Relaxed crystal structures

Zn2GaO2N (P3m1), relaxed in HSE06:
{"group": "P3m1", "cell": {"a": 3.205, "c": 7.902}, "sites": [["Ga", "1a", 0, 0, 0], ["O", "1a", 0, 0, 0.2455], ["Zn", "1b", "1/3", "2/3", 0.3381], ["O", "1b", "1/3", "2/3", 0.5829], ["Zn", "1c", "2/3", "1/3", 0.6784], ["N", "1c", "2/3", "1/3", 0.9324]]}

Zn3GaO3N (P3m1), relaxed in HSE06:
{"group": "P3m1", "cell": {"a": 3.223, "c": 10.469}, "sites": [["Ga", "1b", "1/3", "2/3", 0], ["O", "1b", "1/3", "2/3", 0.1864], ["Zn", "1c", "2/3", "1/3", 0.2517], ["O", "1c", "2/3", "1/3", 0.4382], ["Zn", "1b", "1/3", "2/3", 0.5043], ["O", "1b", "1/3", "2/3", 0.6909], ["Zn", "1c", "2/3", "1/3", 0.7589], ["N", "1c", "2/3", "1/3", 0.9522]]}

Zn2GaO2N (R3m), relaxed in HSE06:
{"group": "R3m", "cell": {"a": 3.214, "c": 23.585}, "sites": [["Ga", "3a", 0, 0, 0], ["O", "3a", 0, 0, 0.0823], ["Zn", "3a", 0, 0, 0.779], ["O", "3a", 0, 0, 0.8614], ["Zn", "3a", 0, 0, 0.5594], ["N", "3a", 0, 0, 0.6447]]}
